Relaxed structures from a DFT study of an adlayer of CH3C on Si-terminated NbSi2(10-12)

They can include metastable forms and reference structures, such as a clean host or a free molecule. Learned potentials proposed many of the starting structures, and made any amorphous part.

A slab (C24H36Nb27Si60), relaxed in rev-vdW-DF2 with the first 45 atoms held:
147
Lattice="14.3393 0 0 -4.658 10.7008 0 0 0 25" pbc="T T F"
Si 10.837 1.617 6
Si 6.56 2.243 6.037
Si -0.275 5.184 6
Si 9.787 5.81 6.037
Si 2.952 8.751 6
Si -1.325 9.377 6.037
Si 13.782 0.504 6.487
Si 2.67 4.071 6.487
Si 5.897 7.638 6.487
Nb 8.364 0.541 6.881
Si 4.105 1.081 6.863
Nb 11.592 4.108 6.881
Si 7.332 4.648 6.863
Nb 0.479 7.674 6.881
Si 10.559 8.215 6.863
Nb 0.284 2.986 7.313
Nb 3.511 6.553 7.313
Nb 6.738 10.12 7.313
Nb 1.702 0.082 7.744
Nb 4.929 3.648 7.744
Nb 8.156 7.215 7.744
Si 9.119 3.031 7.763
Si -1.993 6.598 7.763
Si 1.234 10.165 7.763
Si 12.238 1.901 8.138
Si 1.126 5.468 8.138
Si 4.353 9.035 8.138
Si 6.803 2.023 8.588
Si 2.526 2.649 8.626
Si 10.03 5.59 8.588
Si 5.753 6.216 8.626
Si -1.082 9.157 8.588
Si 8.981 9.783 8.626
Si 9.748 0.911 9.076
Si -1.364 4.478 9.076
Si 1.863 8.045 9.076
Nb 4.331 0.947 9.47
Si 0.071 1.487 9.451
Nb 7.558 4.514 9.47
Si 3.298 5.054 9.451
Nb 10.785 8.081 9.47
Si 6.525 8.621 9.451
Nb 10.589 3.393 9.901
Nb -0.523 6.96 9.901
Nb 2.704 10.526 9.901
Nb 11.995 0.486 10.339
Si 5.093 3.445 10.325
Nb 0.883 4.053 10.339
Si 8.32 7.012 10.325
Nb 4.11 7.62 10.339
Si -2.792 10.579 10.325
Si 8.187 2.333 10.758
Si 11.414 5.9 10.757
Si 0.302 9.467 10.757
Si 12.861 2.976 11.04
Si 1.749 6.543 11.04
Si 4.976 10.111 11.041
Si 2.77 2.423 11.199
Si 5.997 5.99 11.2
Si 9.225 9.557 11.2
Si 5.659 1.36 11.663
Si 8.886 4.926 11.663
Si -2.226 8.494 11.662
Nb 0.323 1.374 11.991
Nb 3.549 4.941 11.992
Nb 6.777 8.508 11.992
Si 10.389 1.819 12.162
Si -0.723 5.387 12.162
Si 2.503 8.954 12.162
Nb 3.35 0.2 12.507
Nb 6.576 3.767 12.507
Nb 9.804 7.334 12.507
Nb 7.895 0.862 12.859
Nb 11.122 4.428 12.859
Nb 0.01 7.996 12.859
Si 12.438 0.532 13.032
Si 1.325 4.098 13.031
Si 4.553 7.666 13.032
Si 4.136 2.836 13.254
Si 7.364 6.403 13.254
Si -3.749 9.971 13.255
Si -1.223 2.986 13.404
Si 2.004 6.553 13.404
Si 5.23 10.119 13.406
C 11.455 2.249 13.823
C 0.342 5.817 13.823
C 3.568 9.383 13.825
Si 5.542 0.49 13.949
C 0.493 2.713 13.935
Si 8.768 4.054 13.949
C 3.721 6.281 13.935
Si -2.344 7.622 13.948
C 6.948 9.847 13.935
C 7.978 2.42 14.216
C 11.204 5.988 14.213
C 0.088 9.558 14.213
C 4.295 1.694 14.627
C 7.518 5.256 14.623
C -3.597 8.822 14.622
H 10.29 1.135 15.308
H 1.63 1.484 15.299
C 11.001 1.977 15.252
C 0.733 2.115 15.31
H -0.839 4.713 15.303
H 4.845 5.04 15.298
C -0.112 5.542 15.251
C 3.957 5.683 15.311
H 2.377 8.284 15.299
H 8.072 8.603 15.296
C 3.109 9.108 15.251
C 7.188 9.249 15.311
H -0.104 1.456 15.602
H 3.113 5.035 15.608
H 6.342 8.606 15.612
C 7.643 2.193 15.698
H 10.509 2.84 15.721
C 10.868 5.76 15.695
H -0.586 6.41 15.729
C -0.257 9.335 15.694
H 2.639 9.978 15.73
H 11.868 1.712 15.883
H 6.575 2.391 15.881
H 0.751 5.255 15.878
H 9.8 5.952 15.879
H 3.968 8.814 15.879
H -1.323 9.546 15.873
H 7.834 1.155 16.018
H 11.066 4.723 16.016
H -0.079 8.295 16.016
C 3.891 1.842 16.075
H 0.851 2.871 16.106
C 7.108 5.402 16.07
H 4.087 6.439 16.105
C 10.335 8.965 16.071
H 7.324 10.007 16.103
H 6.53 6.32 16.25
H 3.319 2.765 16.257
H 9.765 9.888 16.255
H 3.28 1.004 16.448
H 8.218 2.839 16.385
H 6.502 4.559 16.44
H 11.44 6.409 16.382
H 9.722 8.126 16.437
H 0.323 9.975 16.383
H 4.781 1.874 16.73
H 7.996 5.441 16.727
H -3.116 8.992 16.728

A slab (C24H36Nb27Si60), relaxed in rev-vdW-DF2 with the first 45 atoms held:
147
Lattice="14.3393 0 0 -4.658 10.7008 0 0 0 25" pbc="T T F"
Si 10.837 1.617 6
Si 6.56 2.243 6.037
Si -0.275 5.184 6
Si 9.787 5.81 6.037
Si 2.952 8.751 6
Si -1.325 9.377 6.037
Si 13.782 0.504 6.487
Si 2.67 4.071 6.487
Si 5.897 7.638 6.487
Nb 8.364 0.541 6.881
Si 4.105 1.081 6.863
Nb 11.592 4.108 6.881
Si 7.332 4.648 6.863
Nb 0.479 7.674 6.881
Si 10.559 8.215 6.863
Nb 0.284 2.986 7.313
Nb 3.511 6.553 7.313
Nb 6.738 10.12 7.313
Nb 1.702 0.082 7.744
Nb 4.929 3.648 7.744
Nb 8.156 7.215 7.744
Si 9.119 3.031 7.763
Si -1.993 6.598 7.763
Si 1.234 10.165 7.763
Si 12.238 1.901 8.138
Si 1.126 5.468 8.138
Si 4.353 9.035 8.138
Si 6.803 2.023 8.588
Si 2.526 2.649 8.626
Si 10.03 5.59 8.588
Si 5.753 6.216 8.626
Si -1.082 9.157 8.588
Si 8.981 9.783 8.626
Si 9.748 0.911 9.076
Si -1.364 4.478 9.076
Si 1.863 8.045 9.076
Nb 4.331 0.947 9.47
Si 0.071 1.487 9.451
Nb 7.558 4.514 9.47
Si 3.298 5.054 9.451
Nb 10.785 8.081 9.47
Si 6.525 8.621 9.451
Nb 10.589 3.393 9.901
Nb -0.523 6.96 9.901
Nb 2.704 10.526 9.901
Nb 11.998 0.506 10.347
Si 5.078 3.43 10.303
Si 8.33 7.016 10.338
Nb 4.115 7.621 10.333
Si -2.815 10.588 10.296
Nb 0.883 4.065 10.361
Si 0.317 9.449 10.689
Si 8.193 2.321 10.769
Si 11.436 5.87 10.75
Si 4.989 10.116 11.036
Si 12.846 3.02 11.068
Si 1.77 6.555 11.078
Si 2.771 2.445 11.213
Si 5.993 5.994 11.172
Si 9.226 9.548 11.203
Si 5.668 1.335 11.646
Si 8.929 4.928 11.639
Si -2.18 8.507 11.638
Nb 0.302 1.388 11.985
Nb 3.562 4.916 12.017
Nb 6.789 8.506 11.982
Si 2.557 8.969 12.136
Si 10.388 1.825 12.178
Si -0.713 5.483 12.26
Nb 6.552 3.763 12.412
Nb 3.306 0.234 12.455
Nb 9.846 7.319 12.573
Nb 7.865 0.868 12.91
Nb 11.139 4.447 12.934
Nb 0.115 8.162 12.942
Si 12.456 0.519 13.025
Si 1.326 4.089 13.047
Si 4.571 7.668 13.015
Si 7.347 6.407 13.245
Si 4.254 2.701 13.263
Si -3.783 10.021 13.27
Si -1.239 2.974 13.425
Si 5.261 10.148 13.389
Si 2.027 6.535 13.453
C 11.434 2.214 13.831
C 3.635 9.366 13.813
Si 5.469 0.051 13.864
C 0.477 2.711 13.948
Si 8.693 4.05 13.875
C 0.372 5.822 13.871
C 3.76 6.285 13.949
C 6.971 9.833 13.92
C 11.382 6.168 14.028
Si -2.22 7.814 13.958
C 7.734 2.519 14.179
C 4.038 1.234 14.379
C -3.568 8.874 14.634
C 7.869 5.509 14.705
C 0.325 9.044 14.722
H 10.842 4.376 15.197
H 5.149 5.254 15.235
H 8.158 8.582 15.208
H 1.44 1.34 15.32
C 10.945 1.967 15.252
C 0.661 2.108 15.334
C 11.062 5.474 15.333
C -0.029 5.571 15.315
C 4.152 5.715 15.301
C 3.273 9.127 15.273
C 7.249 9.194 15.267
H 9.892 2.259 15.383
H -0.618 4.644 15.418
H 2.55 8.305 15.39
H 11.014 0.904 15.528
C 7.212 2.387 15.62
H 3.457 4.915 15.613
H 6.43 8.512 15.554
H -0.264 1.604 15.674
H -0.62 6.395 15.736
H 6.265 2.937 15.755
H 10.138 5.864 15.781
H 4.178 8.842 15.84
H 2.855 10.017 15.766
H 7.008 1.341 15.905
C 3.723 1.361 15.865
H 11.549 2.53 15.986
H 0.864 5.448 15.954
H 3.216 2.312 16.092
H 0.925 2.855 16.104
H 11.879 5.515 16.066
H 4.178 6.471 16.107
C 10.407 8.945 16.1
H 7.381 9.919 16.092
H 3.078 0.552 16.246
C 7.648 5.7 16.181
C 0.176 9.039 16.213
H 9.674 9.734 16.32
H 7.924 2.787 16.365
H 4.642 1.351 16.476
H 6.682 5.272 16.505
H 7.621 6.764 16.466
H 9.999 7.996 16.491
H -0.886 9.177 16.48
H 0.481 8.063 16.63
H -3.038 9.166 16.709
H 0.741 9.822 16.743
H 8.417 5.2 16.793

A slab (C24H36Nb27Si60), relaxed in rev-vdW-DF2 with the first 45 atoms held:
147
Lattice="14.3393 0 0 -4.658 10.7008 0 0 0 25" pbc="T T F"
Si 10.837 1.617 6
Si 6.56 2.243 6.037
Si -0.275 5.184 6
Si 9.787 5.81 6.037
Si 2.952 8.751 6
Si -1.325 9.377 6.037
Si 13.782 0.504 6.487
Si 2.67 4.071 6.487
Si 5.897 7.638 6.487
Nb 8.364 0.541 6.881
Si 4.105 1.081 6.863
Nb 11.592 4.108 6.881
Si 7.332 4.648 6.863
Nb 0.479 7.674 6.881
Si 10.559 8.215 6.863
Nb 0.284 2.986 7.313
Nb 3.511 6.553 7.313
Nb 6.738 10.12 7.313
Nb 1.702 0.082 7.744
Nb 4.929 3.648 7.744
Nb 8.156 7.215 7.744
Si 9.119 3.031 7.763
Si -1.993 6.598 7.763
Si 1.234 10.165 7.763
Si 12.238 1.901 8.138
Si 1.126 5.468 8.138
Si 4.353 9.035 8.138
Si 6.803 2.023 8.588
Si 2.526 2.649 8.626
Si 10.03 5.59 8.588
Si 5.753 6.216 8.626
Si -1.082 9.157 8.588
Si 8.981 9.783 8.626
Si 9.748 0.911 9.076
Si -1.364 4.478 9.076
Si 1.863 8.045 9.076
Nb 4.331 0.947 9.47
Si 0.071 1.487 9.451
Nb 7.558 4.514 9.47
Si 3.298 5.054 9.451
Nb 10.785 8.081 9.47
Si 6.525 8.621 9.451
Nb 10.589 3.393 9.901
Nb -0.523 6.96 9.901
Nb 2.704 10.526 9.901
Nb 11.998 0.506 10.347
Si 5.077 3.429 10.303
Si 8.329 7.016 10.34
Nb 4.115 7.622 10.334
Si -2.815 10.588 10.296
Nb 0.883 4.065 10.361
Si 0.316 9.449 10.688
Si 8.194 2.321 10.768
Si 11.436 5.87 10.751
Si 4.989 10.118 11.037
Si 12.847 3.02 11.069
Si 1.77 6.555 11.079
Si 2.771 2.445 11.213
Si 5.993 5.993 11.17
Si 9.226 9.546 11.203
Si 5.669 1.334 11.646
Si 8.93 4.927 11.638
Si -2.181 8.506 11.639
Nb 0.302 1.387 11.985
Nb 3.563 4.916 12.017
Nb 6.788 8.507 11.98
Si 2.556 8.971 12.137
Si 10.389 1.825 12.179
Si -0.713 5.483 12.261
Nb 6.55 3.763 12.41
Nb 3.306 0.233 12.454
Nb 9.845 7.316 12.578
Nb 7.866 0.871 12.911
Nb 11.14 4.446 12.935
Nb 0.115 8.162 12.942
Si 12.456 0.519 13.026
Si 1.328 4.089 13.047
Si 4.57 7.67 13.015
Si 7.345 6.408 13.243
Si 4.255 2.7 13.262
Si -3.782 10.02 13.27
Si -1.238 2.974 13.425
Si 5.261 10.15 13.39
Si 2.029 6.535 13.453
C 11.436 2.212 13.831
C 3.635 9.368 13.814
Si 5.469 0.051 13.863
C 0.478 2.71 13.948
Si 8.692 4.054 13.874
C 0.374 5.821 13.872
C 3.761 6.286 13.949
C 6.971 9.832 13.921
C 11.384 6.167 14.031
Si -2.219 7.813 13.96
C 7.728 2.526 14.183
C 4.037 1.234 14.377
C -3.565 8.876 14.635
C 7.891 5.527 14.704
C 0.326 9.043 14.722
H 10.842 4.371 15.19
H 5.153 5.254 15.233
H 8.173 8.592 15.202
H 1.437 1.337 15.32
C 10.946 1.965 15.251
C 0.659 2.106 15.334
C 11.068 5.467 15.332
C -0.025 5.571 15.316
C 4.156 5.715 15.3
C 3.274 9.133 15.275
C 7.253 9.187 15.264
H 9.887 2.24 15.374
H -0.613 4.642 15.42
H 2.55 8.312 15.394
H 11.032 0.905 15.534
H 6.445 8.487 15.541
C 7.199 2.408 15.622
H 3.462 4.914 15.612
H -0.266 1.603 15.672
H -0.617 6.394 15.738
H 6.33 3.067 15.792
H 10.148 5.856 15.789
H 4.18 8.848 15.841
H 2.859 10.026 15.765
C 3.723 1.367 15.863
H 6.869 1.385 15.869
H 11.536 2.542 15.985
H 0.869 5.449 15.954
H 3.209 2.315 16.085
H 0.923 2.851 16.104
H 11.889 5.5 16.061
H 4.182 6.471 16.107
C 10.417 8.954 16.102
H 7.368 9.907 16.096
H 3.084 0.555 16.249
C 7.699 5.737 16.181
C 0.177 9.04 16.213
H 9.667 9.728 16.319
H 7.963 2.687 16.371
H 4.642 1.368 16.473
H 6.668 5.502 16.498
H 7.87 6.786 16.474
H 10.034 7.999 16.506
H -0.886 9.169 16.48
H 0.49 8.067 16.632
H -3.03 9.203 16.704
H 0.736 9.828 16.742
H 8.362 5.102 16.791

A slab (C24H36Nb27Si60), relaxed in rev-vdW-DF2 with the first 45 atoms held:
147
Lattice="14.3393 0 0 -4.658 10.7008 0 0 0 25" pbc="T T F"
Si 10.837 1.617 6
Si 6.56 2.243 6.037
Si -0.275 5.184 6
Si 9.787 5.81 6.037
Si 2.952 8.751 6
Si -1.325 9.377 6.037
Si 13.782 0.504 6.487
Si 2.67 4.071 6.487
Si 5.897 7.638 6.487
Nb 8.364 0.541 6.881
Si 4.105 1.081 6.863
Nb 11.592 4.108 6.881
Si 7.332 4.648 6.863
Nb 0.479 7.674 6.881
Si 10.559 8.215 6.863
Nb 0.284 2.986 7.313
Nb 3.511 6.553 7.313
Nb 6.738 10.12 7.313
Nb 1.702 0.082 7.744
Nb 4.929 3.648 7.744
Nb 8.156 7.215 7.744
Si 9.119 3.031 7.763
Si -1.993 6.598 7.763
Si 1.234 10.165 7.763
Si 12.238 1.901 8.138
Si 1.126 5.468 8.138
Si 4.353 9.035 8.138
Si 6.803 2.023 8.588
Si 2.526 2.649 8.626
Si 10.03 5.59 8.588
Si 5.753 6.216 8.626
Si -1.082 9.157 8.588
Si 8.981 9.783 8.626
Si 9.748 0.911 9.076
Si -1.364 4.478 9.076
Si 1.863 8.045 9.076
Nb 4.331 0.947 9.47
Si 0.071 1.487 9.451
Nb 7.558 4.514 9.47
Si 3.298 5.054 9.451
Nb 10.785 8.081 9.47
Si 6.525 8.621 9.451
Nb 10.589 3.393 9.901
Nb -0.523 6.96 9.901
Nb 2.704 10.526 9.901
Nb 12 0.489 10.334
Si 5.069 3.454 10.295
Nb 0.886 4.073 10.347
Si 8.305 6.995 10.303
Si -2.783 10.583 10.341
Nb 4.111 7.632 10.361
Si 8.201 2.315 10.688
Si 11.421 5.888 10.768
Si 0.323 9.438 10.751
Si 12.873 2.986 11.038
Si 1.735 6.586 11.068
Si 4.998 10.122 11.079
Si 2.772 2.411 11.203
Si 5.999 6.012 11.214
Si 9.219 9.559 11.168
Si 5.703 1.371 11.64
Si 8.896 4.901 11.647
Si -2.181 8.492 11.638
Nb 0.333 1.375 11.979
Nb 3.53 4.954 11.984
Nb 6.791 8.483 12.017
Si 10.442 1.84 12.139
Si -0.724 5.393 12.18
Si 2.516 9.05 12.262
Nb 9.777 7.329 12.41
Nb 6.532 3.8 12.455
Nb 3.389 0.18 12.582
Nb 8.002 1.028 12.942
Nb 11.095 4.44 12.91
Nb 0.028 8.014 12.935
Si 12.456 0.538 13.017
Si 1.345 4.086 13.027
Si 4.556 7.655 13.048
Si -3.769 9.976 13.236
Si 4.102 2.885 13.268
Si 7.485 6.267 13.264
Si -1.191 3.018 13.391
Si 1.991 6.543 13.423
Si 5.258 10.102 13.454
C 11.522 2.235 13.814
C 0.327 5.777 13.83
C 0.518 2.697 13.92
Si 8.695 3.616 13.862
C 3.705 6.276 13.948
Si -2.42 7.625 13.877
C 3.604 9.388 13.872
Si 5.668 0.678 13.961
C 0.271 9.734 14.035
C 6.99 9.853 13.95
C 10.952 6.098 14.188
C 7.261 4.799 14.375
C 4.329 1.748 14.639
C 8.212 1.907 14.723
C -3.206 9.112 14.699
H 1.73 1.466 15.2
C -0.165 5.531 15.25
H -0.257 7.927 15.182
H 8.387 8.829 15.239
C 11.16 2.009 15.277
C 0.803 2.051 15.262
H 4.652 4.895 15.321
C 3.88 5.669 15.333
C -0.037 9.024 15.333
C 3.207 9.138 15.318
C 7.386 9.283 15.302
H 10.438 1.187 15.4
H -1.216 5.831 15.377
H 2.624 8.207 15.424
H 0.004 1.339 15.535
H -0.104 4.467 15.525
C 10.422 5.985 15.626
H 6.698 8.476 15.611
H 2.95 5.172 15.669
H 2.613 9.96 15.739
H 12.066 1.729 15.844
H 10.744 2.904 15.76
H 9.903 5.031 15.806
H -0.957 9.401 15.799
C 6.939 4.934 15.859
H 9.706 6.788 15.871
H 0.441 6.089 15.986
H 4.102 9.022 15.955
C 3.981 1.836 16.107
H 0.908 2.769 16.096
H 6.418 5.879 16.075
H 4.146 6.413 16.105
H 0.787 9.054 16.058
H 7.401 10.038 16.11
C 8.065 1.906 16.215
H 6.306 4.119 16.245
C -3.378 9.35 16.175
H 3.202 2.581 16.321
H 11.24 6.049 16.369
H 3.645 0.872 16.53
H 7.002 2.029 16.483
H 7.855 4.945 16.475
H 9.899 9.347 16.476
H -2.991 10.34 16.474
H 8.385 0.936 16.634
H 4.868 2.132 16.695
H 8.62 2.698 16.74
H -2.867 8.592 16.792

A slab (C28H42Nb27Si60), relaxed in rev-vdW-DF2 with the first 45 atoms held:
157
Lattice="14.3393 0 0 -4.658 10.7008 0 0 0 25" pbc="T T F"
Si 10.837 1.617 6
Si 6.56 2.243 6.037
Si -0.275 5.184 6
Si 9.787 5.81 6.037
Si 2.952 8.751 6
Si -1.325 9.377 6.037
Si 13.782 0.504 6.487
Si 2.67 4.071 6.487
Si 5.897 7.638 6.487
Nb 8.364 0.541 6.881
Si 4.105 1.081 6.863
Nb 11.592 4.108 6.881
Si 7.332 4.648 6.863
Nb 0.479 7.674 6.881
Si 10.559 8.215 6.863
Nb 0.284 2.986 7.313
Nb 3.511 6.553 7.313
Nb 6.738 10.12 7.313
Nb 1.702 0.082 7.744
Nb 4.929 3.648 7.744
Nb 8.156 7.215 7.744
Si 9.119 3.031 7.763
Si -1.993 6.598 7.763
Si 1.234 10.165 7.763
Si 12.238 1.901 8.138
Si 1.126 5.468 8.138
Si 4.353 9.035 8.138
Si 6.803 2.023 8.588
Si 2.526 2.649 8.626
Si 10.03 5.59 8.588
Si 5.753 6.216 8.626
Si -1.082 9.157 8.588
Si 8.981 9.783 8.626
Si 9.748 0.911 9.076
Si -1.364 4.478 9.076
Si 1.863 8.045 9.076
Nb 4.331 0.947 9.47
Si 0.071 1.487 9.451
Nb 7.558 4.514 9.47
Si 3.298 5.054 9.451
Nb 10.785 8.081 9.47
Si 6.525 8.621 9.451
Nb 10.589 3.393 9.901
Nb -0.523 6.96 9.901
Nb 2.704 10.526 9.901
Si 5.062 3.428 10.299
Si 8.292 7.027 10.333
Si -2.844 10.59 10.308
Nb 11.978 0.47 10.354
Nb 0.892 4.071 10.447
Nb 4.117 7.63 10.376
Si 0.311 9.441 10.647
Si 8.236 2.273 10.661
Si 11.461 5.868 10.733
Si 6.028 5.986 11.146
Si 4.949 10.095 11.093
Si 1.807 6.576 11.214
Si 2.766 2.431 11.292
Si 12.807 2.988 11.279
Si 9.138 9.53 11.323
Si 9.039 4.871 11.472
Si 5.75 1.307 11.617
Si -2.175 8.48 11.605
Si 2.409 9.173 11.989
Nb 0.285 1.28 12.127
Si 10.325 2.112 12.076
Si -0.702 5.453 12.126
Nb 6.713 8.373 12.077
Nb 3.665 4.902 12.185
Nb 6.618 3.755 12.31
Nb 3.358 0.21 12.44
Nb 9.818 7.228 12.478
Nb 0.109 8.153 12.911
Nb 7.999 0.906 12.98
Si 11.351 0.249 13.051
Si 1.222 4.038 13.11
Nb 11.226 4.554 13.077
Si 4.366 2.58 13.314
Si -3.623 9.755 13.259
Si 7.722 5.94 13.381
Si 4.352 9.075 13.42
Si 8.841 3.593 13.606
Si 12.951 2.547 13.726
Si 4.882 6.551 13.698
Si 2.192 6.883 13.667
Si -2.313 7.385 13.697
C 12.907 0.687 13.872
C 5.233 4.186 13.875
C -1.102 6.037 13.887
C 0.442 2.692 14.001
Si 0.869 10.557 13.98
C 2.225 5.147 14.143
C 9.385 5.457 14.238
C 6.553 7.028 14.213
C 5.224 10.493 14.169
C 4.039 1.083 14.363
C 3.642 7.721 14.53
C -3.506 8.448 14.563
C 6.991 0.755 14.734
C 11.755 3.547 14.76
C 0.337 8.831 14.775
H 8.395 9.633 15.095
C 13.267 0.003 15.178
C -0.601 5.684 15.275
H -0.016 0.098 15.443
C 5.635 4.198 15.365
H -0.409 4.612 15.383
C 0.684 2.393 15.486
H 6.66 3.814 15.465
C 2.709 4.815 15.535
H 0.329 6.211 15.512
C 6.779 7.699 15.546
C 9.98 0.187 15.629
H 1.354 1.54 15.617
H 3.008 3.766 15.642
H 10.02 1.281 15.738
H 7.822 8.021 15.658
H 6.156 8.589 15.683
C 3.625 1.011 15.824
H 5.627 5.202 15.818
H 3.579 5.42 15.821
C 9.493 5.633 15.75
H 2.857 0.239 15.989
H 12.699 0.379 16.049
H -0.239 2.146 16.029
H 1.112 3.243 16.024
H 4.992 3.568 15.996
H -1.346 5.965 16.038
C 3.422 8.045 16.015
H 10.534 5.677 16.099
H 8.994 6.543 16.099
C -3.677 8.539 16.068
H 2.878 8.994 16.125
H 6.225 10.49 16.117
C 7.004 1.203 16.162
H 3.222 1.961 16.2
C 11.631 3.272 16.222
H 4.464 10.53 16.206
H 9.01 4.793 16.281
H 1.931 5.024 16.292
C 0.184 8.777 16.263
H 6.098 1.758 16.443
H 7.863 1.866 16.359
H 6.565 7.014 16.39
H 9.617 8.525 16.412
H -3.249 9.484 16.448
H 4.46 0.757 16.494
H 11.983 2.273 16.529
H 2.824 7.274 16.525
H -0.878 8.918 16.529
H 10.584 3.365 16.558
H -3.161 7.723 16.594
H 4.365 8.137 16.57
H 0.471 7.788 16.654
H 12.212 4.003 16.816
H 0.763 9.528 16.823
H 7.082 0.356 16.871

A slab (C28H42Nb27Si60), relaxed in rev-vdW-DF2 with the first 45 atoms held:
157
Lattice="14.3393 0 0 -4.658 10.7008 0 0 0 25" pbc="T T F"
Si 10.837 1.617 6
Si 6.56 2.243 6.037
Si -0.275 5.184 6
Si 9.787 5.81 6.037
Si 2.952 8.751 6
Si -1.325 9.377 6.037
Si 13.782 0.504 6.487
Si 2.67 4.071 6.487
Si 5.897 7.638 6.487
Nb 8.364 0.541 6.881
Si 4.105 1.081 6.863
Nb 11.592 4.108 6.881
Si 7.332 4.648 6.863
Nb 0.479 7.674 6.881
Si 10.559 8.215 6.863
Nb 0.284 2.986 7.313
Nb 3.511 6.553 7.313
Nb 6.738 10.12 7.313
Nb 1.702 0.082 7.744
Nb 4.929 3.648 7.744
Nb 8.156 7.215 7.744
Si 9.119 3.031 7.763
Si -1.993 6.598 7.763
Si 1.234 10.165 7.763
Si 12.238 1.901 8.138
Si 1.126 5.468 8.138
Si 4.353 9.035 8.138
Si 6.803 2.023 8.588
Si 2.526 2.649 8.626
Si 10.03 5.59 8.588
Si 5.753 6.216 8.626
Si -1.082 9.157 8.588
Si 8.981 9.783 8.626
Si 9.748 0.911 9.076
Si -1.364 4.478 9.076
Si 1.863 8.045 9.076
Nb 4.331 0.947 9.47
Si 0.071 1.487 9.451
Nb 7.558 4.514 9.47
Si 3.298 5.054 9.451
Nb 10.785 8.081 9.47
Si 6.525 8.621 9.451
Nb 10.589 3.393 9.901
Nb -0.523 6.96 9.901
Nb 2.704 10.526 9.901
Si 5.06 3.429 10.304
Si 8.293 7.006 10.322
Si -2.813 10.587 10.315
Nb 11.98 0.465 10.387
Nb 0.892 4.083 10.432
Nb 4.123 7.632 10.387
Si 8.247 2.28 10.665
Si 0.327 9.447 10.653
Si 11.445 5.864 10.762
Si 6.03 5.97 11.138
Si 4.944 10.114 11.13
Si 1.799 6.59 11.222
Si 9.202 9.53 11.215
Si 2.781 2.44 11.3
Si 12.811 2.993 11.296
Si 9.046 4.857 11.47
Si -2.137 8.487 11.54
Si 5.731 1.302 11.629
Nb 0.362 1.322 12.03
Nb 6.745 8.393 12.025
Si 2.43 9.196 12.007
Si 10.381 2.025 12.097
Nb 3.652 4.911 12.203
Si -0.758 5.513 12.167
Nb 6.607 3.746 12.324
Nb 3.361 0.212 12.473
Nb 9.797 7.227 12.452
Nb 0.111 8.209 12.935
Nb 8.003 0.92 12.99
Si 1.184 4.152 13.096
Nb 11.234 4.496 13.086
Si 11.469 0.113 13.161
Si 4.36 2.58 13.344
Si 7.737 5.913 13.37
Si 4.449 9.204 13.462
Si -4.263 9.916 13.451
Si 8.855 3.56 13.576
Si 4.912 6.661 13.612
Si 13.028 2.418 13.731
Si 2.225 6.96 13.677
Si -2.356 7.625 13.701
C 0.513 2.685 13.898
C 5.208 4.219 13.87
C -1.221 6.184 13.9
C 13.115 0.408 14.035
Si 0.894 10.581 13.99
C 6.597 7.073 14.15
C 2.2 5.223 14.175
C 9.404 5.436 14.226
C 5.23 10.668 14.256
C 4.058 1.079 14.399
C 3.694 7.814 14.51
C -3.666 8.565 14.567
C 6.987 0.816 14.746
C 11.901 3.439 14.755
C 0.424 8.847 14.804
C 1.126 2.254 15.21
H 2.177 2.518 15.212
H 1.106 1.169 15.334
H -0.409 4.727 15.296
C -0.658 5.794 15.253
C 5.551 4.35 15.364
C 6.882 7.805 15.436
H 6.623 4.158 15.521
H 0.258 6.344 15.484
H 7.936 8.114 15.457
H 6.276 8.713 15.547
C 13.11 0.274 15.589
C 2.592 4.903 15.606
C 9.908 0.357 15.719
H 3.05 3.92 15.737
C 9.521 5.585 15.739
H 9.995 1.449 15.839
H 5.339 5.345 15.789
C 3.716 0.926 15.881
H 7.998 10.019 15.87
H 2.858 0.252 16.033
H 14.101 0.293 16.049
H 5.003 3.632 15.992
H 3.32 5.622 15.998
C 3.55 8.142 16.005
H 12.527 1.067 16.07
C 6.947 1.342 16.144
H 0.669 2.714 16.107
H 10.528 5.879 16.058
H -1.381 6 16.06
H 8.821 6.326 16.15
C 10.567 8.549 16.089
H 3.036 9.105 16.133
H 8.989 0.052 16.225
H 9.302 4.626 16.242
H 7.791 2.026 16.331
C 11.932 3.444 16.256
H 1.712 4.94 16.273
H 6.7 7.173 16.329
C 0.346 8.748 16.295
H 6.083 10.604 16.277
H 3.473 1.878 16.378
H 6.025 1.902 16.354
H 4.545 0.503 16.46
H -3.163 7.75 16.536
H 4.521 8.219 16.512
H 9.546 8.426 16.48
H -3.389 9.497 16.506
H 2.957 7.396 16.552
H 0.67 7.755 16.646
H -0.703 8.863 16.619
H 11.195 2.724 16.659
H 12.908 3.147 16.679
H 11.671 4.417 16.694
H 0.944 9.492 16.846
H 7.003 0.541 16.907
